Relaxed structures: amorphous Sc0.6Si0.4O1.46N0.16 on GaN

The learned potential PET-MAD made the insulator by melting and quenching. DFT then relaxed each cell, the stacks only partly.

A cell of the glass alone (N7O61Sc25Si17), relaxed in r2SCAN:
110
Lattice="11.3339 0.339 -0.3995 0.339 11.3134 0.3196 -0.3995 0.3196 11.6355" pbc="T T T"
O 10.691 1.447 0.071
N 8.835 3.564 0.06
O 6.183 2.929 0.241
O 3.005 3.246 0.306
Si 8.343 8.011 0.396
Sc 11.019 8.423 0.351
Si 10.354 2.953 0.473
O 0.387 3.546 0.548
O 6.963 5.399 0.504
O 3.898 7.824 0.604
Sc 5.785 0.826 0.827
Si 7.321 3.906 0.885
N 9.474 6.938 0.998
O 4.361 11.166 1.006
O 6.836 8.211 1.108
Sc 1.291 11.089 1.333
Si 1.849 3.165 1.389
O 10.658 10.518 1.47
O 10.412 3.067 2.147
O 1.564 1.76 2.166
Si 3.602 8.131 2.173
O 6.783 10.544 2.403
O 7.738 3.586 2.508
O 1.909 4.381 2.486
O 0.387 7.666 2.5
O 2.515 9.301 2.461
Si 6.578 8.947 2.552
O 5.799 1.719 2.684
O 4.503 4.381 2.842
O 4.985 8.668 2.946
O 8.812 0.53 3.009
O 3.16 6.745 2.967
Si 10.29 10.783 3.029
Si 9.277 3.675 3.134
Si 3.157 5.115 3.258
Sc 10.353 7.184 3.264
O 9.523 5.176 3.592
Sc 6.961 0.502 3.678
O 7.511 8.318 3.679
Sc 5.873 3.399 3.792
Sc 0.512 1.607 3.918
O 10.2 9.39 3.861
O 0.485 11.024 3.878
Sc 1.111 8.819 3.983
O 9.694 2.703 4.417
O 6.554 5.209 4.614
O 2.923 4.942 4.88
O 0.776 7.005 4.851
O 7.218 2.257 4.975
Sc 4.44 9.365 5.041
O 4.053 11.323 5.056
Sc 8.462 5.631 5.335
O 9.572 7.196 5.266
O 1.723 1.712 5.411
O 4.667 7.167 5.368
O 2.602 8.859 5.367
O 6.873 10.428 5.385
Sc 8.273 8.608 5.523
Sc 2.54 6.876 5.65
Si 8.635 2.488 5.714
Si 3.147 1.024 5.829
Si 5.833 6.145 5.802
O 4.202 2.304 6.088
O 7.185 6.971 6.252
O 8.824 3.932 6.484
O 9.008 1.208 6.59
Sc 3.461 4.127 6.717
O 5.126 9.474 6.944
N 5.376 4.995 6.97
Si 6.526 10.324 6.988
O 3.109 0.395 7.375
O 2.745 5.998 7.485
O 7.783 9.395 7.463
O 6.346 11.605 7.947
Si 9.502 1.092 8.188
Sc 4.584 1.633 8.15
O -0.215 0.809 8.463
O 2.935 3.122 8.452
Sc 9.45 4.229 8.493
Si 5.873 4.912 8.58
Sc 4.053 9.71 8.692
O 5.535 3.304 9.024
Si 3.235 6.327 9.009
Sc 1.132 2.028 9.095
N 8.866 2.381 9.1
O 7.419 4.942 9.125
O 0.114 3.671 9.229
O 9.264 11.077 9.246
O 3.043 7.935 9.284
Sc 7.601 9.595 9.543
N 4.787 5.827 9.558
O 9.858 5.849 9.678
N 5.583 9.329 9.836
O 2.335 5.414 10.002
O 4.064 1.48 10.178
Sc 7.219 2.766 10.164
O 2.996 10.459 10.281
Sc 3.781 3.818 10.356
Sc 0.401 5.316 10.595
O 7.375 7.66 10.552
Si 2.988 0.446 10.88
Sc 5.32 7.679 10.915
Sc 1.952 8.705 10.948
O 1.521 1.179 10.992
Sc 8.386 5.971 10.991
O 7.059 1.036 11.177
O 0.556 7.285 11.165
Sc 9.237 11.592 11.292
N 8.661 9.673 11.375
O 0.607 9.956 11.688

A cell of the glass alone (N7O61Sc25Si17), relaxed in r2SCAN:
110
Lattice="11.3495 0.0853 0.0964 0.0853 12.0382 -0.0311 0.0964 -0.0311 11.4948" pbc="T T T"
Si 6.344 5.239 0.218
O 9.019 3.094 0.269
O 5.372 3.874 0.387
Si 8.411 10.055 0.392
O 0.613 6.78 0.484
Sc 8.171 1.37 0.583
Sc 2.838 3.542 0.589
O 7.478 11.448 0.596
O 5.806 6.673 0.78
O 7.302 8.884 0.76
Si 2.09 11.103 1.124
O 1.232 0.519 1.155
O 7.692 5.099 1.214
O 3.269 8.267 1.193
O 10.328 5.145 1.282
Sc 4.943 0.06 1.37
Sc 5.247 8.756 1.399
Si 9.023 4.144 1.462
Sc 8.07 7.178 1.482
N 9.521 10.163 1.659
Sc 10.779 11.87 1.707
O 0.993 10.114 1.8
O 6.374 1.465 1.945
O 3.382 11.017 2.141
O 9.086 0.883 2.386
O 2.552 3.26 2.567
O 5.952 10.654 2.564
Sc 11.324 6.387 2.821
Sc 7.876 11.293 2.818
Sc 2.395 8.943 2.944
O 8.99 3.667 2.966
O 6.899 6.762 3.231
N 9.446 7.268 3.22
O 3.446 5.686 3.298
Sc 10.436 9.339 3.308
O 0.731 8.005 3.353
O 4.55 8.591 3.43
Si 6.02 1.601 3.541
O 4.566 0.835 3.61
Si 2.448 4.492 3.732
O 0.928 4.999 3.747
Sc 5.009 6.647 3.964
O 10.967 11.371 4.03
Sc 2.852 1.875 4.13
Sc 8.759 2.126 4.139
O 6.05 3.086 4.108
O 7.177 0.692 4.242
Si 8.203 6.759 4.242
O 8.648 10 4.179
Sc 4.753 10.565 4.183
O 2.62 9.936 4.747
O 1.518 0.728 4.896
O 2.893 3.589 5.005
O 10.378 1.765 5.134
Si 11.322 0.443 5.161
O 8.211 5.486 5.246
O 7.727 7.883 5.386
Si 7.923 9.52 5.521
O 6.397 10.101 5.498
Sc 6.796 4.108 5.658
O 5.581 5.919 5.664
O 8.072 2.604 6.054
O 4.181 11.354 6.1
Si 2.916 10.327 6.285
O 10.989 0.21 6.818
O 8.849 9.65 6.808
Sc 6.988 6.681 6.955
O 3.65 9.063 7.027
Sc 9.426 1.875 7.291
O 1.824 10.879 7.329
Sc 5.466 10.267 7.355
O 6.95 4.642 7.681
O 6.141 8.272 7.912
Si 0.688 11.816 7.982
O 8.568 6.927 8.222
O 9.969 3.447 8.342
O 7.072 10.731 8.323
Sc 4.133 7.652 8.366
Sc 8.207 8.989 8.53
N 4.56 5.607 8.646
O 2.034 4.187 8.657
O 1.072 1.124 8.81
O 8.978 0.637 8.931
Si 5.892 4.628 8.967
Sc 8.861 5.158 9.07
O 2.363 6.834 9.136
O 11.16 11.029 9.13
O 4.679 11.088 9.15
O 5.295 3.131 9.34
Sc 0.408 3.393 9.342
Si 2.995 5.307 9.259
Si 9.792 11.577 9.846
Sc 6.68 11.46 10.035
N 7.021 5.122 10.143
O 10.768 5.239 10.122
O 3.894 8.673 10.085
N 8.804 10.189 10.217
Si 3.985 10.275 10.376
Sc 2.072 0.998 10.688
O 6.546 1.392 10.789
Si 5.325 2.487 10.844
O 3.049 5.247 10.956
N 2.599 10.956 10.993
O 1.355 2.85 11.063
Sc 2.528 7.273 11.183
O 10.023 0.278 11.326
O 9.442 7.097 11.41
N 3.935 1.731 11.456
Si 10.717 6.135 11.464
O 5.238 10.437 11.475

A cell of the glass alone (N7O61Sc25Si17), relaxed in r2SCAN:
110
Lattice="11.3978 -0.0511 -0.0251 -0.0511 11.9724 0.1462 -0.0251 0.1462 11.3026" pbc="T T T"
O 6.223 0.98 0.059
Si 9.225 4.031 0.425
O 8.158 2.807 0.733
O 1.722 3.536 0.704
Si 3.434 7.243 0.708
O 8.156 10.355 0.816
O 8.74 5.514 0.925
O 3.184 5.673 0.865
O 10.01 8.069 0.924
Sc 6 2.961 1.107
O 4.991 7.588 1.053
O 5.368 10.502 1.1
Sc 6.635 8.865 1.238
Si 5.47 0.152 1.276
O 3.834 0.399 1.308
O 10.466 3.365 1.281
Sc 3.231 10.438 1.344
O 2.243 8.006 1.513
Si 2.868 4.254 1.625
Sc 6.372 5.799 1.554
Si 9.134 6.936 1.726
O 1.17 11.155 1.713
O 8.69 0.514 1.926
Sc 11.215 9.522 1.903
N 4.253 3.523 2.224
Si 8.521 10.893 2.348
N 7.655 7.372 2.436
O 6.948 4.082 2.638
N 5.955 0.953 2.685
O 10.36 6.381 2.729
O 1.884 1.874 2.829
Sc 0.428 3.154 2.786
Sc 8.846 2.426 2.882
O 1.866 4.767 2.927
Sc 1.133 6.712 2.959
O 9.848 10.288 2.968
Sc 3.894 1.638 3.102
N 3.464 9.863 3.266
O 7.253 10.349 3.302
O 5.301 6.205 3.436
O 10.643 1.632 3.549
O 0.784 8.751 3.551
O 9.952 4.027 3.892
Si 2.35 8.873 4.049
Sc 5.612 4.081 4.155
Si 10.146 5.593 4.231
N 2.68 7.21 4.323
Sc 1.085 0.896 4.366
O 3.127 0.26 4.576
Si 4.184 6.509 4.564
Sc 7.191 6.889 4.632
Sc 6.521 1.008 4.673
O 8.19 2.071 4.702
O 0.292 5.867 4.704
Si 3.659 10.734 4.721
O 5.081 2.308 4.815
Si 6.842 10.182 4.908
O 9.02 6.376 5
O 0.889 2.828 5.149
O 5.29 10.761 5.084
Sc 1.823 4.573 5.238
O 3.878 5.019 5.27
O 7.247 8.762 5.521
Sc 10.15 2.386 5.562
O 6.527 5.205 5.617
N 2.53 9.708 5.595
O 11.324 11.69 5.641
O 4.841 7.371 5.774
O 7.63 11.246 5.842
Sc 0.534 10.154 6.43
Sc 2.963 7.947 6.694
O 10.272 4.051 6.834
O 10.228 8.812 6.888
O 1.508 5.169 7.039
Sc 5.201 5.5 7.096
Sc 8.515 9.831 7.226
O 9.908 1.507 7.373
O 1.125 8.18 7.531
Si 0.086 4.826 7.706
Si 10.981 7.789 7.956
O 10.749 6.213 8.061
O 3.953 6.834 8.154
O 3.333 9.27 8.342
O 0.649 10.918 8.289
O 5.131 4.253 8.534
Sc 9.342 3.125 8.611
O 8.114 8.419 8.569
Sc 10.592 0.257 8.722
O 0.334 3.722 8.885
O 6.775 6.149 8.941
O 9.125 10.796 8.908
O 7.527 3.549 9.115
Si 4.094 8.089 9.143
Sc 1.498 9.509 9.322
Si 7.023 7.661 9.473
O 10.957 8.448 9.453
O 5.611 8.48 9.455
Si 6.346 4.573 9.562
O 9.612 1.562 10.01
O 9.867 4.26 10.296
Sc 9.351 9.33 10.416
O 3.153 7.908 10.464
O 0.697 1.03 10.576
Sc 0.271 3.066 10.753
O 2.121 10.72 10.807
O 7.582 8.011 10.966
N 6.05 4.752 11.207
O 10.901 10.596 11.188
Sc 8.213 1.013 11.263
Si 0.853 11.582 11.424

A cell of the glass alone (N7O61Sc25Si17), relaxed in r2SCAN:
110
Lattice="11.1088 0.2015 -0.1857 0.2015 11.3703 -0.1312 -0.1857 -0.1312 11.3566" pbc="T T T"
Sc 11.089 11.28 -0.215
Sc 1.062 2.637 0.019
Sc 5.035 9.853 0.266
O 4.083 4.474 0.379
Sc 10.081 8.172 0.404
O 4.427 7.791 0.478
O 8.173 4.586 0.584
O 0.094 4.544 0.713
O 0.96 7.063 0.708
O 6.567 11.056 0.668
Sc 6.061 3.905 0.94
O 10.796 1.69 1.061
O 9.997 10.112 1.123
O 2.434 2.641 1.454
Si 0.834 5.684 1.601
Si 3.284 3.944 1.697
O 8.916 7.13 1.65
Si 8.038 5.746 1.758
N 6.325 5.884 1.81
Si 5.282 7.22 1.77
O 4.272 10.911 1.882
O 6.176 8.583 2.06
O 6.695 2.373 2.244
O 2.292 5.181 2.151
O 1.558 11.362 2.303
Sc 6.061 0.443 2.642
Si 0.129 1.04 2.731
O 4.549 3.83 2.702
Si 9.559 10.352 2.726
O 0.173 6.138 3.02
O 4.181 7.067 2.975
N 7.924 10.41 3.026
Si 3.049 11.023 2.955
O 10.005 0.433 3.225
O 8.663 5.139 3.163
Si 6.981 9.113 3.438
O 10.374 9.147 3.471
O 2.742 9.56 3.639
O 0.423 2.221 3.811
Sc 10.005 3.838 4.011
Sc 9.602 7.084 3.992
O 3.209 0.792 4.148
Sc 4.63 5.333 4.066
Sc 6.838 2.816 4.238
O 7.726 7.901 4.239
O 5.764 9.685 4.381
O 6.267 1.067 4.595
Sc 4.176 8.368 4.586
Sc 1.359 6.045 4.749
Sc 1.035 9.182 4.853
O 2.906 4.725 4.956
O 10.867 5.089 5.098
Sc 1.768 1.426 5.318
O 8.575 3.27 5.274
O 5.603 4.029 5.304
O 5.301 6.814 5.288
O 11.105 7.638 5.305
O 2.535 7.697 5.536
N 1.147 10.967 5.766
Sc 6.664 11.117 6.033
O 8.854 6.32 6.097
Sc 7.027 7.203 6.161
Si 2.647 4.28 6.552
N 1.958 2.801 6.78
Si 5.482 4.336 6.92
Sc 8.528 4.442 6.916
O 1.57 5.508 6.948
O 6.733 9.107 6.916
Sc 10.747 6.488 6.965
O 8.026 0.459 7.059
O 6.731 5.332 7.205
Si 0.759 11.142 7.37
O 5.003 0.059 7.463
N 3.976 4.859 7.482
O 5.844 2.911 7.626
O 10.928 1.396 7.681
Sc 2.96 6.97 7.651
O 10.78 10.251 7.777
O 4.538 8.087 7.942
O 10.211 4.764 7.995
O 1.037 7.736 8.232
O 9.63 8.017 8.29
Si 5.951 8.74 8.319
O 2.088 10.857 8.308
Sc 0.584 3.066 8.352
Sc 8.976 1.249 8.488
Si 11.007 8.91 8.627
O 7.009 7.476 8.76
O 8.066 3.274 8.867
Si 5.246 0.123 9.04
Si 6.508 2.727 9.114
Si 8.464 7.648 9.424
N 5.894 9.914 9.538
N 6.562 1.106 9.553
Sc 3.624 4.43 9.728
O 2.898 6.326 9.658
O 1.956 3.39 9.801
Si 2.648 11.076 9.801
O 3.865 0.506 9.899
O 10.463 2.836 9.858
O 9.218 0.147 10.142
O 5.686 3.676 10.147
O 9.163 6.454 10.251
Sc 9.368 4.381 10.36
O 0.146 8.946 10.411
O 8.434 8.843 10.503
Sc 7.609 10.795 10.536
O 2.97 9.649 10.568
O 1.299 0.492 10.759
Sc 2.347 7.686 10.888

A cell of the glass alone (N7O61Sc25Si17), relaxed in r2SCAN:
110
Lattice="11.4143 -0.092 -0.0903 -0.092 11.1125 -0.2059 -0.0903 -0.2059 11.7126" pbc="T T T"
O 2.045 3.565 -0.006
Sc 11.227 5.9 0.089
O 10.095 1.362 0.203
Si 3.098 7.232 0.153
Si 6.678 2.6 0.3
O 10.392 4.009 0.366
Sc 6.685 10.536 0.544
Sc 6.206 5.393 0.629
N 7.636 3.919 0.749
O 4.583 10.545 1.102
Si 10.431 2.57 1.187
Sc 8.954 7.72 1.384
N 6.549 1.396 1.481
Si 2.018 3.191 1.586
O 3.23 2.088 1.679
O 10.349 6.258 1.78
O 2.967 7.002 1.77
O 7.786 9.489 1.779
N 7.533 6.391 1.936
N 0.549 2.487 2.091
Sc 8.921 4.8 2.305
O 9.376 2.679 2.425
O 2.391 4.521 2.447
O 4.988 5.378 2.393
Sc 4.654 1.026 2.693
Si 3.441 5.736 2.67
Sc 7.482 2.359 3.295
O 9.343 8.459 3.375
Si 8.002 9.391 3.386
Si 0.418 2.015 3.729
Sc 6.51 6.105 3.664
N 7.562 4.341 3.911
O 11.083 0.524 4.043
O 8.171 10.933 3.953
O 5.602 2.113 4.123
O 3.809 -0.004 4.169
O 6.814 8.611 4.151
O 1.929 1.848 4.314
O 3.39 6.142 4.255
O 11.064 3.048 4.476
O 10.179 5.55 4.513
Sc 10.559 7.518 4.7
O 1.174 7.651 4.655
Si 2.724 0.656 5.104
Si 11.127 4.451 5.209
Si 2.079 6.41 5.187
O 1.265 5.028 5.306
O 1.508 10.646 5.361
O 8.063 2.018 5.536
O 10.72 9.486 5.502
Si -0.037 -0.01 5.614
Si 7.918 0.42 5.67
O 6.484 6.017 5.841
O 6.317 0.098 5.872
Sc 7.662 4.047 5.924
Sc 6.537 9.234 6.083
Sc 5.335 1.845 6.158
O 4.784 8.263 6.337
O 3.347 1.366 6.441
O 8.203 7.959 6.458
O 2.576 6.897 6.648
Sc 1.431 8.771 6.556
O 8.382 10.526 6.586
O 10.639 4.143 6.729
O 11.039 7.284 6.757
N 11.15 0.878 6.863
O 6.008 3.563 7.036
Si 7.502 6.606 6.997
O 8.551 5.425 7.301
Sc 4.552 6.315 7.255
Sc 9.743 9.119 7.401
O 3.042 9.905 7.543
Si 4.342 8.987 7.75
Sc 10.495 5.828 8.019
O 0.443 9.687 7.989
O 5.738 9.778 8.038
Sc 11.157 2.741 8.144
O 6.459 6.89 8.175
Si 0.091 0.124 8.409
O 5.218 1.428 8.353
Sc 3.185 0.866 8.511
O 4.035 5.049 8.692
O 9.478 7.711 8.825
O 4.153 7.751 8.778
O 10.001 10.791 8.86
O 0.612 4.59 8.973
O 1.115 1.171 9.113
Sc 5.341 3.514 9.068
O 9.561 2.668 9.274
O 3.306 2.739 9.494
Sc 5.958 0.06 9.637
Sc 2.354 4.554 9.862
Sc 5.807 7.204 10.042
O 9.655 5.6 10.131
O 6.596 4.931 10.169
Sc 9.05 0.869 10.276
Si 9.182 7.203 10.304
O 7.163 2.071 10.441
N 3.928 0.037 10.476
Sc 8.413 3.937 10.529
O 7.499 10.69 10.524
O 5.44 9.128 10.848
O 7.722 7.412 10.955
O 1.777 6.169 11.195
Sc 3.484 1.925 11.334
Si 4.009 9.807 11.342
O 4.466 6.407 11.424
O 5.114 3.051 11.544
O 10.243 7.615 11.457
O 2.899 8.611 11.498

A cell of the glass alone (N7O61Sc25Si17), relaxed in r2SCAN:
110
Lattice="11.5262 -0.152 0.346 -0.152 11.3193 0.1702 0.346 0.1702 11.0025" pbc="T T T"
O 1.756 6.263 0.229
O 6.004 1.174 0.262
O 4.375 7.194 0.435
O -0.032 8.087 0.484
O 5.197 3.778 0.637
N 9.02 6.956 0.638
Sc 0.894 4.309 0.746
Si 4.842 2.24 0.894
O 10.498 3.938 0.913
O 1.118 2.211 1.009
Sc 3.855 5.267 1.002
O 10.452 0.59 1.186
Si 1.057 7.251 1.335
Si 2.548 9.749 1.308
O 6.675 7.892 1.51
Sc 9.421 2.297 1.698
O 4.141 9.961 1.725
O 2.407 4.381 2.043
O 2.196 8.272 1.989
O 8.248 4.016 2.114
Sc 4.751 7.958 2.24
O 1.769 10.883 2.151
Sc 5.853 11.166 2.166
Sc 0.292 0.88 2.4
O 7.88 1.108 2.538
N 4.834 1.622 2.45
O 0.532 6.361 2.572
O 4.13 6.161 2.929
O 7.422 10.018 2.995
Sc 3.355 0.513 3.335
Sc 7.73 7.85 3.313
O 10.372 1.986 3.478
Si 7.982 4.509 3.631
O 7.244 5.944 3.585
O 1.663 1.536 3.682
Sc 2.217 5.563 3.742
Si 8.278 11.232 3.683
O 5.81 8.16 3.932
O 9.917 7.773 4.026
O 9.767 10.561 3.998
O 5.125 11 4.122
O 6.732 3.616 4.251
Sc 5.958 1.735 4.422
Sc 5.294 5.259 4.387
O 0.581 4.431 4.502
O 9.359 4.59 4.512
O 3.456 4.43 4.833
O 7.692 0.337 4.928
Sc 10.928 6.107 4.932
Si 9.693 9.115 4.928
O 3.809 1.563 5.05
Sc 2.073 2.923 5.051
Sc 10.47 2.926 5.208
Sc 6.217 9.642 5.163
O 8.112 8.922 5.264
O 1.389 6.875 5.407
O 5.575 6.174 6.029
O 0.422 2.347 6.074
O 10.7 9.294 6.133
O 4.697 8.683 6.478
N 5.767 2.017 6.559
Si 4.119 1.504 6.669
O 9.17 2.204 6.676
O 10.295 6.232 6.874
Sc 7.943 0.512 6.998
Si 1.75 7.008 7.005
Si 4.808 7.096 7.065
O 2.911 2.565 7.206
O 6.238 10.441 7.203
N 3.282 6.51 7.524
N 3.63 11.289 7.48
Si 4.737 9.997 7.572
O 1.41 8.497 7.678
Sc 0.935 1.697 7.786
Si 6.35 2.844 7.915
O 0.886 5.811 7.873
Sc 10.992 9.235 8.047
O 7.368 4.139 8.072
O 0.502 11.012 8.145
O 8.867 10.42 8.244
Sc 3.205 4.447 8.417
Si 10.792 5.951 8.373
Sc 9.209 3.008 8.508
O 5.609 7.042 8.492
O 5.043 3.535 8.622
N 7.342 1.658 8.697
O 4.178 9.276 8.902
Sc 2.325 10.345 8.871
O 10.78 1.799 9.165
O 9.977 4.833 9.212
Sc 6.088 5.272 9.313
O 10.752 7.343 9.301
O 1.768 0.924 9.771
Sc 3.769 7.451 9.767
Si 8.648 9.971 9.788
O 2.047 3.557 9.882
O 4.091 5.423 9.902
O 7.659 8.707 10.055
Si 7.671 1.443 10.313
N 10.229 9.594 10.3
Sc 11.168 0.249 10.375
Si 2.339 2.143 10.684
O 7.311 6.022 10.689
O 8.215 11.287 10.701
O 8.639 2.682 10.763
O 2.534 9.735 10.77
Si 10.545 8.022 10.861
O 3.894 1.919 11.008
Si 7.768 7.511 11.188
Sc 9.184 5.003 11.294
